Relaxed crystal structures

La4Pd6O19 (I23), relaxed in r2SCAN:
{"group": "I23", "cell": {"a": 8.985}, "sites": [["La", "8c", 0.1615, 0.1615, 0.1615], ["Pd", "12e", 0.159, 0.5, 0], ["O", "2a", 0, 0, 0], ["O", "12d", 0.3432, 0, 0], ["O", "24f", -0.037, 0.2857, 0.3254]]}

Pb4Rh6O19 (I23), relaxed in r2SCAN:
{"group": "I23", "cell": {"a": 9.07}, "sites": [["Pb", "8c", 0.1543, 0.1543, 0.1543], ["Rh", "12e", 0.162, 0.5, 0], ["O", "2a", 0, 0, 0], ["O", "12d", 0.3567, 0, 0], ["O", "24f", -0.0156, 0.2867, 0.3298]]}

Pb2Rh2O7 (Fd-3m), relaxed in r2SCAN:
{"group": "Fd-3m", "origin": 2, "cell": {"a": 10.164}, "sites": [["Pb", "16d", 0.5, 0.5, 0.5], ["Rh", "16c", 0, 0, 0], ["O", "48f", 0.3331, 0.125, 0.125], ["O", "8b", 0.375, 0.375, 0.375]]}

Bi4Rh6O19 (P1), relaxed in r2SCAN:
{"group": "P1", "cell": {"a": 7.742, "b": 7.759, "c": 7.77, "alpha": 108.97, "beta": 109.12, "gamma": 108.86}, "sites": [["Bi", "1a", 0, 0, 0], ["Bi", "1a", 0.0034, 0.284, 0.6786], ["Bi", "1a", 0.3022, 0.9678, 0.7158], ["Bi", "1a", 0.5688, 0.5619, 0.2757], ["Rh", "1a", 0.1129, 0.4574, 0.3327], ["Rh", "1a", 0.2937, 0.7974, 0.176], ["Rh", "1a", 0.4618, 0.2924, 0.5144], ["Rh", "1a", 0.4624, 0.6234, 0.8297], ["Rh", "1a", 0.6199, 0.1108, 0.1782], ["Rh", "1a", 0.8016, 0.4587, 0.0065], ["O", "1a", 0, 0.6515, 0.98], ["O", "1a", 0.0343, 0.0256, 0.7362], ["O", "1a", 0.2125, 0.6104, 0.6356], ["O", "1a", 0.2638, 0.9991, 0.3671], ["O", "1a", 0.2763, 0.3085, 0.2746], ["O", "1a", 0.297, 0.9601, 0.012], ["O", "1a", 0.303, 0.312, 0.674], ["O", "1a", 0.3108, 0.5623, 0.9883], ["O", "1a", 0.3383, 0.6832, 0.3628], ["O", "1a", 0.5647, 0.274, 0.0265], ["O", "1a", 0.5982, 0.598, 0.6612], ["O", "1a", 0.6002, 0.9457, 0.316], ["O", "1a", 0.6021, 0.9219, 0.926], ["O", "1a", 0.6484, 0.2584, 0.7139], ["O", "1a", 0.651, 0.3398, 0.4042], ["O", "1a", 0.6851, 0.6457, 0.0518], ["O", "1a", 0.9214, 0.2147, 0.33], ["O", "1a", 0.9433, 0.5948, 0.3105], ["O", "1a", 0.9615, 0.3013, 0.0261]]}

Ba4Ru6O19 (I23), relaxed in SCAN:
{"group": "I23", "cell": {"a": 9.402}, "sites": [["Ba", "8c", 0.1555, 0.1555, 0.1555], ["Ru", "12e", 0.157, 0.5, 0], ["O", "2a", 0, 0, 0], ["O", "12d", 0.3622, 0, 0], ["O", "24f", -0.0117, 0.2941, 0.3509]]}

Ba4Rh6O19 (I23), relaxed in r2SCAN:
{"group": "I23", "cell": {"a": 9.355}, "sites": [["Ba", "8c", 0.159, 0.159, 0.159], ["Rh", "12e", 0.1594, 0.5, 0], ["O", "2a", 0, 0, 0], ["O", "12d", 0.365, 0, 0], ["O", "24f", -0.0235, 0.2908, 0.3424]]}

Mn4Rh6O19 (P-1), relaxed in r2SCAN:
{"group": "P-1", "cell": {"a": 5.36, "b": 7.026, "c": 16.162, "alpha": 91.43, "beta": 97.06, "gamma": 73.04}, "sites": [["Rh", "2i", 0.8083, 0.1364, 0.0532], ["Mn", "2i", 0.4296, 0.4107, 0.154], ["Rh", "2i", 0.0602, 0.6762, 0.2576], ["Mn", "2i", 0.6957, 0.9407, 0.3587], ["Rh", "2i", 0.2929, 0.1987, 0.4677], ["Rh", "2i", 0.8077, 0.6399, 0.0531], ["Mn", "2i", 0.4341, 0.911, 0.1565], ["Rh", "2i", 0.0609, 0.1805, 0.2599], ["Mn", "2i", 0.6853, 0.4494, 0.358], ["Rh", "2i", 0.3032, 0.6988, 0.4647], ["O", "2i", 0.4454, 0.8116, 0.0463], ["O", "2i", 0.0797, 0.0635, 0.1486], ["O", "2i", 0.6832, 0.3446, 0.2539], ["O", "2i", 0.3265, 0.5872, 0.3532], ["O", "2i", 0.9369, 0.8549, 0.4571], ["O", "2i", 0.1767, 0.4711, 0.0603], ["O", "2i", 0.7885, 0.7566, 0.1646], ["O", "2i", 0.4349, 1.01, 0.2664], ["O", "2i", 0.0398, 0.3003, 0.3714], ["O", "2i", 0.7104, 0.5405, 0.4761], ["O", "2i", 0.9196, 0.8592, 0.0172], ["O", "2i", 0.5289, 0.1378, 0.124], ["O", "2i", 0.164, 0.4005, 0.2187], ["O", "2i", 0.7727, 0.6748, 0.3258], ["O", "2i", 0.4291, 0.9208, 0.4294], ["O", "2i", 0.6938, 0.417, 0.0901], ["O", "2i", 0.3393, 0.6798, 0.1873], ["O", "2i", 0.9614, 0.954, 0.3006], ["O", "2i", 0.6137, 0.2156, 0.4083]]}
